Relaxed crystal structures

CrPtAu (P4mm), relaxed in PBE:
{"group": "P4mm", "cell": {"a": 2.792, "c": 12.017}, "sites": [["Cr", "1a", 0, 0, 0], ["Pt", "1b", 0.5, 0.5, 0.1575], ["Cr", "1a", 0, 0, 0.314], ["Pt", "1b", 0.5, 0.5, 0.4607], ["Au", "1a", 0, 0, 0.6443], ["Au", "1b", 0.5, 0.5, 0.8346]]}
